Relaxed point defects in Mg2RuZn3 (R-3m)

Each is one defect in a periodic cell, named by the atoms that it adds and removes. Nearby atoms may have rearranged, and its site needn't be the most stable one. Unless it was free, the lattice is the bulk crystal's, which may come from another functional.

One Zn vacancy (Mg16Ru8Zn23), relaxed in r2SCAN:
47
Lattice="5.056 8.7573 0 5.056 -8.7573 0 0 5.8382 -8.5242" pbc="T T T"
Ru 2.528 1.457 -8.52
Ru 2.528 10.17 -8.463
Mg 5.043 -0.007 -8.119
Mg 2.528 4.368 -8.123
Mg 7.584 4.355 -8.143
Mg 5.069 8.75 -8.119
Zn 2.528 0 -6.393
Zn 1.267 2.192 -6.381
Zn 3.789 2.192 -6.381
Zn 6.317 2.202 -6.364
Zn 8.851 2.202 -6.364
Zn 0 4.379 -6.393
Zn 5.056 4.379 -6.393
Zn 1.261 6.555 -6.422
Zn 3.795 6.555 -6.422
Zn 6.323 6.566 -6.406
Zn 8.845 6.566 -6.406
Zn 2.528 8.757 -6.393
Mg 5.043 0.007 -4.668
Mg 7.584 4.389 -4.663
Mg 5.069 8.764 -4.668
Mg 2.528 4.403 -4.643
Ru 2.528 -1.457 -4.267
Ru 7.584 -1.413 -4.323
Ru 5.076 -5.806 -4.238
Ru 5.037 2.951 -4.238
Mg 5.05 -2.899 -3.853
Mg 5.062 5.858 -3.853
Mg 2.528 1.489 -3.836
Mg 7.584 1.466 -3.832
Zn 6.352 -0.863 -2.156
Zn 3.76 7.894 -2.156
Zn 3.803 -5.102 -2.121
Zn 6.352 -4.975 -2.106
Zn 2.528 -2.919 -2.131
Zn 3.803 -0.736 -2.141
Zn 0 1.46 -2.131
Zn 5.056 1.46 -2.131
Zn 6.309 3.655 -2.121
Zn 3.76 3.782 -2.106
Zn 6.309 8.021 -2.141
Mg 5.05 -2.939 -0.41
Mg 7.584 1.43 -0.426
Mg 2.528 1.453 -0.43
Mg 5.062 5.819 -0.41
Ru 5.076 -0.032 -0.024
Ru 5.037 8.726 -0.024
